Relaxed structures from a DFT study of gaseous SeO(OH)2; name: dihydroxooxoselenium

They can include metastable forms and fragments. An ion may have rearranged or come apart. Learned potentials proposed many of the starting structures.

The neutral form of SeO(OH)2 (2 H, 3 O and 1 Se atoms, singlet), relaxed in ωB97X-D3(BJ):
6
pbc="F F F"
Se -0.848 0.35 -0.101
O 0.073 0.979 -1.256
O -0.552 -1.38 -0.266
H 0.243 -1.48 -0.812
O 0.092 0.655 1.359
H 0.992 0.876 1.075

The cation of SeO(OH)2 (2 H, 3 O and 1 Se atoms, charge +1, doublet), relaxed in ωB97X-D3(BJ):
6
pbc="F F F"
Se -0.705 0.403 -0.181
O 0.253 1.079 -1.436
O -0.76 -1.254 -0.507
H 0.102 -1.711 -0.453
O 0.471 0.317 1.065
H 0.639 1.166 1.512

The anion of SeO(OH)2 (2 H, 3 O and 1 Se atoms, charge -1, doublet), relaxed in ωB97X-D3(BJ):
6
pbc="F F F"
Se -1.468 0.144 -1.13
O -0.408 1.38 -0.781
O -1.015 -1.245 -0.33
H 0.634 -0.785 0.739
O 1.297 -0.125 1.007
H 0.96 0.632 0.495
